Relaxed structures: P63cm YInO3(10-10) on F-43m InAs(100)

1 cell of YInO3(10-10) on 4 of InAs(100), with [1-210] along [001]; the film is strained by −0.7% and −3.0% in the plane and +2.0% along its normal. The learned potential PET-MAD placed the film on the substrate, for up to three pairs of terminations. DFT then relaxed up to 6 Å on each side of the interface, with the rest of the substrate held and the rest of the film rigid, and the same atoms of each slab alone.

The interface (32 As, 56 In, 72 O and 24 Y atoms), relaxed in r2SCAN+rVV10:
184
Lattice="4.3047 4.3047 0 -8.6093 8.6093 0 0 0 57.6" pbc="T T F"
In -4.298 4.301 6.522
In -8.603 8.605 6.522
As -1.806 4.308 6.647
As 1.816 4.307 6.647
As -6.111 8.613 6.647
As -2.489 8.612 6.647
In -2.152 2.154 8.246
In 2.153 2.156 8.248
In -6.457 6.458 8.246
In -2.151 6.461 8.248
As 0 2.145 9.782
As -4.305 6.45 9.782
As 0 6.464 9.784
As -4.304 10.768 9.784
In 0 0 11.292
In -4.305 4.305 11.292
In 0 4.305 11.292
In -4.305 8.609 11.292
As -2.152 4.305 12.814
As 2.152 4.305 12.814
As -6.457 8.609 12.814
As -2.152 8.609 12.814
In -2.152 2.152 14.336
In 2.152 2.152 14.336
In -6.457 6.457 14.336
In -2.152 6.457 14.336
As 0 2.152 15.858
As -4.305 6.457 15.858
As 0 6.457 15.858
As -4.305 10.762 15.858
In 0 0 17.38
In -4.305 4.305 17.38
In 0 4.305 17.38
In -4.305 8.609 17.38
As -2.152 4.305 18.902
As 2.152 4.305 18.902
As -6.457 8.609 18.902
As -2.152 8.609 18.902
In -2.152 2.152 20.424
In 2.152 2.152 20.424
In -6.457 6.457 20.424
In -2.152 6.457 20.424
As 0 2.152 21.946
As -4.305 6.457 21.946
As 0 6.457 21.946
As -4.305 10.762 21.946
In 0 0 23.468
In -4.305 4.305 23.468
In 0 4.305 23.468
In -4.305 8.609 23.468
As -2.155 8.59 24.899
As -2.146 4.235 25.025
As 2.154 4.288 24.994
As -6.461 8.662 25.012
In -2.174 6.483 26.418
In -2.285 10.707 26.394
In 2.031 2.218 26.615
In 2.036 6.359 26.598
As -4.352 6.334 27.896
As -0.135 6.737 28.031
As -4.29 10.939 27.98
As -0.012 1.971 28.365
In -0.855 4.404 29.01
In -5.05 8.59 29.001
O -2.484 4.378 30.393
In 1.534 2.879 30.548
In -4.256 5.71 30.457
O -5.674 9.879 30.57
O 3.261 3.988 30.845
O -5.776 7.216 30.753
O -1.002 8.291 30.821
O 0.262 4.554 30.901
Y 0.661 6.774 30.907
Y -3.691 11.076 30.901
O -2.031 2.352 32.412
O -3.324 6.188 32.388
O -3.572 9.402 32.372
In -0.629 0.804 32.5
O 1.092 2.027 32.481
In -2.099 7.929 32.506
Y -1.436 4.52 32.562
Y -5.763 8.802 32.58
O -0.512 6.534 32.801
O -7.776 7.871 32.804
In 1.551 2.926 34.344
In -4.185 5.782 34.324
O -2.81 4.234 34.374
O -0.049 4.242 34.392
O 2.744 4.683 34.368
Y 1.028 6.334 34.428
O -5.478 7.389 34.394
O -1.649 8.896 34.363
O -5.476 10.173 34.38
Y -3.279 10.629 34.428
O -0.484 6.564 36.067
O -7.811 7.847 36.066
In -0.604 0.776 36.221
O 1.108 2.012 36.227
Y -1.461 4.505 36.224
O -3.268 6.244 36.227
In -2.038 7.951 36.228
Y -5.755 8.823 36.226
O -2.011 2.279 36.389
O -3.549 9.353 36.394
O 0.141 4.433 37.909
O -5.702 7.2 37.908
In 1.549 2.929 38.075
O 3.262 4.163 38.069
In -4.19 5.799 38.073
Y 0.691 6.658 38.073
O -1.115 8.397 38.074
Y -3.603 10.975 38.073
O -2.636 4.412 38.231
O -5.659 9.999 38.233
In -0.604 0.769 39.921
O 0.595 2.508 39.92
Y -1.131 4.18 39.921
O -0.666 6.377 39.922
O 2.101 6.391 39.922
O -3.781 6.741 39.923
In -2.037 7.944 39.923
O -7.625 8.027 39.923
Y -5.437 8.482 39.922
O -3.357 9.538 39.924
O -2.636 4.412 41.612
O -5.659 9.999 41.612
In 1.549 2.928 41.766
O 3.26 4.164 41.772
In -4.19 5.798 41.773
Y 0.691 6.658 41.77
O -1.115 8.396 41.772
Y -3.603 10.975 41.772
O 0.141 4.432 41.935
O -5.701 7.201 41.939
O -2.011 2.28 43.454
O -3.55 9.352 43.453
In -0.603 0.776 43.62
O 1.109 2.011 43.615
Y -1.461 4.505 43.619
O -3.267 6.244 43.619
In -2.038 7.951 43.618
Y -5.756 8.823 43.619
O -0.484 6.564 43.777
O -7.811 7.846 43.778
In 1.548 2.921 45.466
O -2.819 4.224 45.468
O -0.051 4.238 45.467
O 2.747 4.66 45.466
In -4.189 5.792 45.468
Y 1.021 6.332 45.466
O -5.509 7.386 45.469
O -1.629 8.894 45.468
O -5.472 10.179 45.468
Y -3.285 10.634 45.468
O -0.488 6.545 47.142
O -7.807 7.835 47.146
In -0.584 0.784 47.305
O 1.133 2.03 47.345
Y -1.472 4.503 47.28
O -3.297 6.213 47.349
In -2.051 7.926 47.309
Y -5.763 8.819 47.279
O -2.009 2.279 47.481
O -3.542 9.357 47.484
O 0.154 4.463 48.959
O -5.726 7.194 48.96
O 3.343 4.133 49.15
In 1.612 2.962 49.204
In -4.227 5.733 49.208
Y 0.705 6.652 49.212
O -1.092 8.307 49.151
Y -3.611 10.947 49.212
O -2.61 4.383 49.311
O -5.646 9.956 49.309
Y -1.03 4.139 50.797
Y -5.402 8.377 50.798
In -0.396 0.914 50.919
O -2.038 2.096 50.885
In -2.177 7.742 50.922
O -3.361 9.384 50.884
O 0.71 2.705 51.054
O -0.781 6.302 51.093
O -3.968 6.637 51.059
O -7.566 8.128 51.094

The strained slab of P63cm YInO3(10-10) alone (24 In, 72 O and 24 Y atoms), relaxed in r2SCAN+rVV10:
120
Lattice="4.3047 4.3047 0 -8.6093 8.6093 0 0 0 33.6" pbc="T T F"
O -2.74 4.423 6.544
O -5.676 10.095 6.545
O 3.472 4.219 6.617
O -1.17 8.19 6.62
In 1.697 3.095 6.737
In -4.349 5.66 6.737
O 0.294 4.529 6.833
O -5.782 7.063 6.834
Y 0.607 6.731 6.861
Y -3.68 11.052 6.862
O -2.057 2.333 8.34
O -3.586 9.413 8.343
In -0.589 0.853 8.447
O 1.109 2.062 8.521
Y -1.469 4.508 8.468
O -3.317 6.245 8.522
In -2.108 7.944 8.452
Y -5.762 8.823 8.47
O -0.512 6.549 8.726
O -7.802 7.867 8.727
O -2.816 4.223 10.346
O 2.769 4.709 10.314
O -1.662 8.889 10.322
O -5.476 10.173 10.347
In 1.567 2.953 10.363
O -0.048 4.258 10.366
In -4.21 5.785 10.364
Y 1.022 6.339 10.384
O -5.511 7.402 10.366
Y -3.287 10.639 10.387
O -0.486 6.566 12.04
O -7.813 7.849 12.039
In -0.606 0.778 12.194
O 1.106 2.014 12.2
Y -1.463 4.508 12.197
O -3.269 6.246 12.2
In -2.039 7.953 12.201
Y -5.757 8.825 12.199
O -2.013 2.281 12.362
O -3.551 9.355 12.367
O 0.139 4.435 13.882
O -5.704 7.202 13.881
In 1.547 2.931 14.048
O 3.26 4.166 14.043
In -4.192 5.801 14.046
Y 0.689 6.66 14.046
O -1.117 8.399 14.047
Y -3.605 10.977 14.046
O -2.638 4.414 14.204
O -5.66 10.001 14.206
In -0.606 0.771 15.894
O 0.593 2.51 15.893
Y -1.133 4.182 15.894
O -0.668 6.379 15.895
O 2.099 6.393 15.895
O -3.783 6.744 15.896
In -2.038 7.947 15.896
O -7.627 8.029 15.896
Y -5.439 8.484 15.895
O -3.359 9.54 15.897
O -2.638 4.414 17.585
O -5.66 10.002 17.585
In 1.547 2.931 17.739
O 3.258 4.167 17.745
In -4.192 5.801 17.747
Y 0.689 6.66 17.743
O -1.117 8.399 17.745
Y -3.605 10.977 17.745
O 0.139 4.434 17.908
O -5.703 7.203 17.912
O -2.013 2.283 19.427
O -3.552 9.355 19.426
In -0.605 0.778 19.593
O 1.107 2.013 19.588
Y -1.463 4.508 19.592
O -3.269 6.246 19.592
In -2.039 7.954 19.591
Y -5.758 8.825 19.592
O -0.486 6.567 19.75
O -7.813 7.849 19.752
In 1.546 2.923 21.439
O -2.821 4.226 21.441
O -0.053 4.241 21.44
O 2.745 4.662 21.439
In -4.191 5.794 21.441
Y 1.019 6.334 21.439
O -5.511 7.388 21.442
O -1.631 8.896 21.442
O -5.474 10.181 21.441
Y -3.287 10.637 21.441
O -0.49 6.547 23.116
O -7.809 7.838 23.119
In -0.586 0.786 23.278
O 1.131 2.032 23.318
Y -1.474 4.505 23.253
O -3.299 6.215 23.322
In -2.053 7.928 23.282
Y -5.765 8.822 23.252
O -2.011 2.281 23.454
O -3.543 9.359 23.457
O 0.152 4.465 24.932
O -5.728 7.196 24.933
O 3.341 4.136 25.123
O -1.094 8.309 25.124
In 1.61 2.964 25.177
In -4.229 5.735 25.181
Y 0.703 6.655 25.185
Y -3.612 10.95 25.185
O -2.612 4.385 25.284
O -5.648 9.958 25.282
Y -1.032 4.141 26.77
Y -5.404 8.38 26.771
In -0.397 0.916 26.892
O -2.04 2.098 26.858
In -2.179 7.744 26.895
O -3.363 9.386 26.857
O 0.708 2.708 27.027
O -3.97 6.639 27.032
O -0.783 6.304 27.067
O -7.567 8.13 27.067

The interface (32 As, 56 In, 72 O and 24 Y atoms), relaxed in r2SCAN+rVV10:
184
Lattice="4.3047 4.3047 0 -8.6093 8.6093 0 0 0 57.6" pbc="T T F"
In -4.298 4.301 6.502
In -8.603 8.605 6.502
As -1.806 4.308 6.627
As 1.816 4.307 6.627
As -6.111 8.613 6.627
As -2.489 8.612 6.627
In -2.152 2.154 8.226
In 2.153 2.156 8.227
In -6.457 6.458 8.226
In -2.151 6.461 8.227
As 0 2.145 9.762
As -4.305 6.45 9.762
As 0 6.464 9.764
As -4.304 10.768 9.764
In 0 0 11.272
In -4.305 4.305 11.272
In 0 4.305 11.272
In -4.305 8.609 11.272
As -2.152 4.305 12.794
As 2.152 4.305 12.794
As -6.457 8.609 12.794
As -2.152 8.609 12.794
In -2.152 2.152 14.316
In 2.152 2.152 14.316
In -6.457 6.457 14.316
In -2.152 6.457 14.316
As 0 2.152 15.838
As -4.305 6.457 15.838
As 0 6.457 15.838
As -4.305 10.762 15.838
In 0 0 17.36
In -4.305 4.305 17.36
In 0 4.305 17.36
In -4.305 8.609 17.36
As -2.152 4.305 18.882
As 2.152 4.305 18.882
As -6.457 8.609 18.882
As -2.152 8.609 18.882
In -2.152 2.152 20.404
In 2.152 2.152 20.404
In -6.457 6.457 20.404
In -2.152 6.457 20.404
As 0 2.152 21.926
As -4.305 6.457 21.926
As 0 6.457 21.926
As -4.305 10.762 21.926
In 0 0 23.448
In -4.305 4.305 23.448
In 0 4.305 23.448
In -4.305 8.609 23.448
As 2.148 4.312 24.878
As -2.161 4.33 25.005
As -6.444 8.529 24.997
As -2.153 8.597 24.97
In 2.158 2.182 26.355
In 2.024 6.388 26.439
In -2.302 6.514 26.568
In -2.271 10.659 26.587
As 0.012 2.067 27.863
As -0.04 6.652 27.983
As -4.443 11.093 27.998
As -4.319 6.301 28.348
In -0.769 4.311 28.996
In -5.141 8.751 28.972
In 0.125 1.409 30.41
In -2.686 7.163 30.522
O -6.69 8.726 30.5
O -1.484 2.895 30.561
O -1.332 5.543 30.72
O -3.9 8.904 30.725
O 3.39 4.003 30.834
Y 0.654 6.796 30.903
O -0.973 8.286 30.855
Y -3.598 11.097 30.895
O 0.595 2.321 32.359
O 0.936 5.183 32.374
O -6.37 6.526 32.415
In 2.305 3.58 32.504
Y -1.076 4.146 32.538
In -4.831 5.082 32.506
O -3.579 6.779 32.457
Y -5.32 8.506 32.542
O -3.264 3.674 32.781
O -4.848 10.689 32.765
O -1.128 5.771 34.2
O -6.96 8.565 34.192
In 0.227 1.432 34.298
O 2.794 4.521 34.345
In -2.635 7.178 34.32
Y 1.083 6.325 34.403
O -1.434 8.919 34.359
Y -3.218 10.649 34.41
O -1.138 2.986 34.526
O -4.184 8.573 34.525
O 1.172 1.859 36.206
In 2.375 3.603 36.206
Y -1.389 4.509 36.203
In -4.801 5.036 36.203
O 0.807 4.974 36.205
O -3.062 6.235 36.203
O -6.152 6.625 36.205
O 0.821 7.741 36.204
Y -5.696 8.812 36.205
O -4.64 10.893 36.206
O -1.158 3.004 37.895
O -4.179 8.591 37.894
In -2.641 7.189 38.049
In 0.229 1.45 38.056
O 2.827 4.525 38.055
Y 1.088 6.331 38.052
O -1.405 8.9 38.055
Y -3.204 10.646 38.054
O -1.138 5.781 38.217
O -6.978 8.548 38.222
O -3.289 3.629 39.737
O -4.826 10.7 39.736
O 0.675 2.373 39.901
In 2.382 3.602 39.901
Y -1.064 4.178 39.901
In -4.793 5.037 39.903
O -3.558 6.749 39.897
Y -5.356 8.494 39.901
O 0.995 5.156 40.059
O -6.332 6.438 40.061
O -1.331 5.589 41.75
Y 0.763 6.661 41.749
In -2.648 7.188 41.749
O -0.909 8.387 41.748
In 0.223 1.451 41.751
O -1.345 2.821 41.75
O 3.324 4.011 41.751
O -6.793 8.74 41.752
O -4 8.777 41.751
Y -3.544 10.964 41.75
O 0.995 5.156 43.44
O -6.332 6.438 43.44
O 0.675 2.372 43.6
In 2.381 3.602 43.601
Y -1.064 4.179 43.597
In -4.793 5.036 43.594
O -3.557 6.748 43.6
Y -5.356 8.494 43.599
O -3.29 3.629 43.762
O -4.826 10.7 43.767
O -1.137 5.781 45.282
O -6.979 8.547 45.281
In 0.23 1.45 45.446
O 2.827 4.525 45.447
Y 1.088 6.331 45.447
In -2.641 7.189 45.448
O -1.406 8.902 45.443
Y -3.203 10.646 45.447
O -1.157 3.004 45.605
O -4.18 8.591 45.606
O 1.162 1.831 47.322
In 2.364 3.586 47.282
Y -1.389 4.516 47.259
O 0.803 4.98 47.3
In -4.774 5.058 47.279
O -3.019 6.261 47.326
O -6.163 6.623 47.301
O 0.836 7.749 47.284
Y -5.698 8.815 47.259
O -4.63 10.894 47.287
O -1.175 2.981 48.922
O -4.167 8.6 48.923
O 2.822 4.485 49.122
O -1.364 8.907 49.12
In 0.219 1.383 49.193
Y 1.091 6.322 49.177
In -2.569 7.206 49.195
Y -3.202 10.639 49.179
O -1.089 5.74 49.31
O -6.923 8.515 49.31
O -3.196 3.779 50.834
Y -0.992 4.091 50.786
Y -5.275 8.417 50.788
O -4.961 10.623 50.834
In 2.238 3.437 50.909
In -4.62 5.189 50.907
O 0.459 2.307 51.034
O -3.49 6.97 51.036
O 1.008 5.043 51.11
O -6.229 6.417 51.112

The strained slab of P63cm YInO3(10-10) alone (24 In, 72 O and 24 Y atoms), relaxed in r2SCAN+rVV10:
120
Lattice="4.3047 4.3047 0 -8.6093 8.6093 0 0 0 33.6" pbc="T T F"
O -1.436 2.717 6.55
O 3.222 3.845 6.581
O -0.733 8.501 6.581
O -3.909 8.854 6.551
In 0.017 1.328 6.704
In -2.521 7.401 6.704
O -1.33 5.759 6.755
Y 0.711 6.769 6.833
O -6.95 8.748 6.757
Y -3.654 11.011 6.835
O 0.954 5.193 8.322
O -6.385 6.464 8.325
In 2.306 3.574 8.423
Y -1.082 4.203 8.417
In -4.768 5.111 8.423
Y -5.394 8.501 8.419
O 0.572 2.405 8.473
O -3.597 6.845 8.473
O -3.268 3.653 8.676
O -4.843 10.687 8.678
O -1.145 5.791 10.149
O -6.982 8.563 10.149
In 0.196 1.445 10.317
O 2.784 4.506 10.28
Y 1.074 6.332 10.349
In -2.64 7.219 10.318
O -1.398 8.938 10.281
Y -3.219 10.651 10.352
O -1.187 3.008 10.487
O -4.198 8.606 10.487
O 1.164 1.867 12.162
In 2.367 3.611 12.162
Y -1.397 4.516 12.159
In -4.808 5.044 12.159
O 0.8 4.981 12.161
O -3.069 6.243 12.159
O -6.16 6.632 12.161
O 0.814 7.749 12.16
Y -5.704 8.82 12.161
O -4.648 10.9 12.162
O -1.165 3.011 13.851
O -4.187 8.598 13.85
In 0.221 1.458 14.012
O 2.82 4.532 14.011
Y 1.081 6.339 14.008
In -2.649 7.197 14.005
O -1.413 8.908 14.011
Y -3.211 10.654 14.01
O -1.145 5.789 14.173
O -6.986 8.556 14.178
O -3.297 3.637 15.693
O -4.834 10.707 15.692
O 0.667 2.381 15.857
In 2.374 3.61 15.857
Y -1.072 4.186 15.857
In -4.801 5.044 15.858
O -3.566 6.757 15.853
Y -5.364 8.501 15.857
O 0.987 5.164 16.015
O -6.34 6.446 16.017
In 0.215 1.459 17.707
O -1.353 2.829 17.706
O 3.317 4.019 17.707
O -1.339 5.596 17.706
Y 0.755 6.669 17.704
In -2.656 7.196 17.704
O -0.917 8.395 17.704
O -6.8 8.748 17.708
O -4.007 8.785 17.707
Y -3.552 10.972 17.706
O 0.987 5.164 19.396
O -6.339 6.446 19.395
O 0.667 2.38 19.556
In 2.374 3.61 19.557
Y -1.072 4.187 19.553
In -4.801 5.044 19.55
O -3.565 6.756 19.556
Y -5.364 8.502 19.555
O -3.298 3.636 19.718
O -4.833 10.708 19.723
O -1.144 5.789 21.238
O -6.986 8.555 21.237
In 0.222 1.458 21.402
O 2.82 4.533 21.403
Y 1.081 6.338 21.403
In -2.649 7.197 21.404
O -1.414 8.909 21.399
Y -3.211 10.654 21.402
O -1.165 3.011 21.561
O -4.188 8.598 21.562
In 2.356 3.594 23.238
Y -1.396 4.524 23.215
In -4.782 5.066 23.235
O 0.828 7.756 23.24
Y -5.706 8.823 23.215
O -4.638 10.901 23.242
O 1.155 1.839 23.278
O 0.795 4.988 23.256
O -3.027 6.269 23.282
O -6.171 6.63 23.257
O -1.182 2.989 24.878
O -4.174 8.608 24.879
In 0.211 1.391 25.149
O 2.814 4.493 25.078
Y 1.084 6.33 25.133
O -1.372 8.915 25.076
Y -3.209 10.647 25.135
In -2.577 7.214 25.151
O -1.097 5.748 25.266
O -6.931 8.522 25.266
Y -1 4.099 26.742
Y -5.283 8.425 26.744
O -3.204 3.787 26.79
O -4.969 10.63 26.79
In 2.231 3.445 26.865
In -4.628 5.197 26.863
O 0.451 2.315 26.99
O -3.498 6.978 26.992
O 1 5.051 27.066
O -6.237 6.425 27.068

The interface (32 As, 56 In, 72 O and 24 Y atoms), relaxed in r2SCAN+rVV10:
184
Lattice="4.3047 4.3047 0 -8.6093 8.6093 0 0 0 60.48" pbc="T T F"
In -4.298 4.301 7.938
In -8.603 8.605 7.938
As -1.806 4.308 8.064
As 1.816 4.307 8.063
As -6.111 8.613 8.064
As -2.489 8.612 8.063
In -2.152 2.154 9.663
In 2.153 2.156 9.664
In -6.457 6.458 9.663
In -2.151 6.461 9.664
As 0 2.145 11.199
As -4.305 6.45 11.199
As 0 6.464 11.201
As -4.304 10.768 11.201
In 0 0 12.709
In -4.305 4.305 12.709
In 0 4.305 12.709
In -4.305 8.609 12.709
As -2.152 4.305 14.231
As 2.152 4.305 14.231
As -6.457 8.609 14.231
As -2.152 8.609 14.231
In -2.152 2.152 15.753
In 2.152 2.152 15.753
In -6.457 6.457 15.753
In -2.152 6.457 15.753
As 0 2.152 17.275
As -4.305 6.457 17.275
As 0 6.457 17.275
As -4.305 10.762 17.275
In 0 0 18.797
In -4.305 4.305 18.797
In 0 4.305 18.797
In -4.305 8.609 18.797
As -2.152 4.305 20.319
As 2.152 4.305 20.319
As -6.457 8.609 20.319
As -2.152 8.609 20.319
In -2.152 2.152 21.841
In 2.152 2.152 21.841
In -6.457 6.457 21.841
In -2.152 6.457 21.841
As 0 2.152 23.363
As -4.305 6.457 23.363
As 0 6.457 23.363
As -4.305 10.762 23.363
In 0 0 24.885
In -4.305 4.305 24.885
In 0 4.305 24.885
In -4.305 8.609 24.885
As -2.149 4.291 26.315
As 2.16 4.283 26.443
As -6.455 8.62 26.408
As -2.167 8.698 26.433
In -2.165 6.43 27.776
In -2.037 2.221 27.887
In -6.339 6.564 28.034
In -6.308 10.705 28.001
As -0.034 6.534 29.297
As 0.04 1.945 29.415
As -4.158 6.127 29.433
As -4.297 10.925 29.789
In 0.753 4.285 30.428
In -3.472 8.473 30.41
In -0.152 7.169 31.852
O 1.469 5.694 31.967
O -1.925 8.511 31.952
In -5.922 10.067 31.976
O -4.724 8.314 32.142
O 1.281 3.046 32.178
Y -0.671 1.78 32.333
O -3.386 4.548 32.276
Y -4.993 6.12 32.324
O -7.611 8.915 32.299
O -0.571 6.204 33.804
In -2.285 4.938 33.949
O -4.967 10.4 33.905
O -0.954 3.316 33.962
Y 1.073 4.446 33.987
Y -3.292 8.697 33.982
O -2.145 10.685 33.986
In -3.703 12.094 33.95
O 3.24 4.819 34.083
O -3.669 6.538 34.06
O -1.73 8.477 35.639
O 1.284 2.903 35.652
In -0.19 7.091 35.744
Y -0.757 1.92 35.849
O -3.232 4.48 35.8
O -7.594 8.713 35.812
In -5.911 9.982 35.768
Y -5.048 6.229 35.851
O 1.306 5.688 35.971
O -4.511 8.462 35.965
O -0.826 3.524 37.484
O -2.364 10.594 37.484
Y 1.398 4.073 37.649
O -1.096 6.644 37.645
Y -2.893 8.388 37.649
O -5.472 10.877 37.65
In -3.765 12.106 37.648
In -2.331 4.931 37.65
O 3.458 5.051 37.807
O -3.87 6.333 37.809
Y -1.079 2.251 39.496
O 1.117 2.716 39.498
O -2.752 3.977 39.496
O 1.131 5.483 39.497
Y -5.386 6.554 39.498
In -0.186 7.083 39.496
O -7.127 8.211 39.499
O -4.33 8.635 39.5
O -1.537 8.671 39.499
In -5.924 9.955 39.499
O 3.457 5.05 41.188
O -3.869 6.333 41.188
Y 1.398 4.074 41.345
In -2.331 4.931 41.342
O -1.095 6.643 41.348
Y -2.894 8.388 41.347
O -5.472 10.876 41.348
In -3.766 12.106 41.349
O -0.828 3.523 41.51
O -2.363 10.595 41.515
O 1.326 5.676 43.03
O -4.516 8.442 43.029
Y -0.754 1.921 43.195
O -3.248 4.492 43.191
Y -5.046 6.236 43.194
In -0.178 7.083 43.196
O -7.624 8.724 43.195
In -5.917 9.954 43.194
O 1.305 2.898 43.353
O -1.718 8.485 43.354
O -1.021 3.331 45.043
Y 1.073 4.403 45.042
In -2.338 4.931 45.042
O 3.27 4.868 45.044
O -0.599 6.129 45.042
O -6.483 6.482 45.045
O -3.69 6.519 45.044
Y -3.234 8.706 45.043
O -4.975 10.363 45.044
In -3.772 12.107 45.044
O 1.305 2.898 46.733
O -1.717 8.485 46.733
Y -0.754 1.921 46.891
O -3.247 4.49 46.893
Y -5.046 6.236 46.893
In -0.179 7.083 46.887
O -7.624 8.724 46.893
In -5.918 9.954 46.895
O 1.325 5.676 47.056
O -4.516 8.443 47.061
O -0.822 3.52 48.56
O -2.348 10.603 48.559
Y 1.387 4.07 48.7
In -2.313 4.943 48.731
Y -2.895 8.397 48.698
In -3.772 12.093 48.731
O -1.063 6.652 48.764
O -5.48 10.842 48.766
O 3.442 5.04 48.901
O -3.866 6.34 48.902
O 1.073 2.704 50.513
O -1.531 8.71 50.512
Y -1.089 2.237 50.629
O -2.708 3.987 50.576
O 1.163 5.468 50.605
Y -5.367 6.566 50.632
In -0.138 7.117 50.631
O -7.119 8.185 50.575
O -4.295 8.619 50.606
In -5.945 9.918 50.635
Y 1.404 3.962 52.238
Y -2.788 8.379 52.238
O 3.44 4.974 52.289
In -2.185 5.121 52.342
O -3.803 6.343 52.294
In -3.948 11.966 52.342
O -1.047 6.887 52.485
O -5.713 10.828 52.488
O -0.751 3.728 52.557
O -2.552 10.535 52.556

The strained slab of P63cm YInO3(10-10) alone (24 In, 72 O and 24 Y atoms), relaxed in r2SCAN+rVV10:
120
Lattice="4.3047 4.3047 0 -8.6093 8.6093 0 0 0 33.6" pbc="T T F"
O 1.407 5.875 6.527
O -4.703 8.374 6.529
O -3.211 4.724 6.59
O -7.857 8.687 6.59
In -0.036 7.265 6.723
In -6.093 9.817 6.724
Y -0.746 1.81 6.836
O 1.286 2.823 6.796
Y -4.944 6.222 6.837
O -1.652 8.495 6.796
Y 1.069 4.384 8.441
In -2.287 4.964 8.436
Y -3.213 8.713 8.442
In -3.793 12.068 8.436
O -0.987 3.313 8.471
O -0.551 6.138 8.491
O -6.446 6.463 8.473
O -4.968 10.332 8.493
O 3.226 4.853 8.563
O -3.682 6.555 8.565
O 1.29 2.888 10.174
O -1.715 8.491 10.174
O -3.215 4.501 10.302
In -0.157 7.094 10.336
O -7.634 8.688 10.303
In -5.924 9.938 10.339
Y -0.768 1.92 10.37
Y -5.053 6.245 10.373
O 1.334 5.671 10.516
O -4.5 8.447 10.517
O -0.826 3.521 12.014
O -2.363 10.591 12.013
Y 1.399 4.071 12.179
In -2.33 4.928 12.18
O -1.095 6.641 12.175
Y -2.893 8.386 12.178
O -5.471 10.874 12.179
In -3.764 12.104 12.178
O 3.458 5.048 12.337
O -3.869 6.33 12.338
Y -1.079 2.248 14.026
O 1.118 2.713 14.028
O -2.751 3.975 14.026
O 1.132 5.481 14.027
Y -5.386 6.551 14.027
In -0.185 7.08 14.026
O -7.126 8.208 14.028
O -4.33 8.632 14.029
O -1.536 8.669 14.028
In -5.923 9.952 14.028
O 3.458 5.048 15.717
O -3.868 6.33 15.717
Y 1.399 4.071 15.875
In -2.33 4.928 15.871
O -1.094 6.64 15.877
Y -2.893 8.386 15.877
O -5.471 10.874 15.877
In -3.765 12.104 15.879
O -0.827 3.521 16.04
O -2.362 10.592 16.045
O 1.327 5.673 17.559
O -4.515 8.439 17.558
Y -0.753 1.918 17.724
O -3.247 4.489 17.72
Y -5.045 6.233 17.724
In -0.178 7.081 17.725
O -7.624 8.722 17.724
In -5.917 9.951 17.723
O 1.306 2.896 17.882
O -1.717 8.483 17.884
O -1.02 3.328 19.572
Y 1.074 4.401 19.571
In -2.337 4.928 19.571
O 3.27 4.866 19.573
O -0.599 6.127 19.571
O -3.689 6.516 19.574
Y -3.233 8.704 19.573
O -4.974 10.36 19.574
O -2.177 10.784 19.574
In -3.771 12.105 19.574
O 1.306 2.896 21.263
O -1.716 8.483 21.262
Y -0.753 1.919 21.42
O -3.246 4.488 21.423
Y -5.045 6.233 21.422
In -0.178 7.081 21.417
O -7.624 8.721 21.423
In -5.917 9.951 21.424
O 1.325 5.673 21.585
O -4.515 8.44 21.59
O -0.821 3.517 23.09
O -2.347 10.601 23.088
Y 1.387 4.067 23.229
Y -2.894 8.395 23.227
In -2.312 4.941 23.261
O -1.062 6.65 23.294
O -5.479 10.84 23.296
In -3.771 12.09 23.261
O 3.443 5.037 23.43
O -3.866 6.338 23.432
O 1.074 2.702 25.043
O -1.53 8.707 25.041
O -2.707 3.985 25.105
O 1.164 5.466 25.135
O -7.118 8.182 25.104
O -4.295 8.616 25.136
Y -1.088 2.234 25.159
Y -5.366 6.564 25.161
In -0.137 7.115 25.161
In -5.944 9.916 25.164
Y 1.405 3.959 26.767
O 3.44 4.971 26.819
O -3.802 6.341 26.823
Y -2.787 8.376 26.767
In -2.184 5.119 26.872
In -3.948 11.963 26.871
O -1.046 6.885 27.015
O -5.712 10.826 27.018
O -0.75 3.725 27.086
O -2.551 10.532 27.085
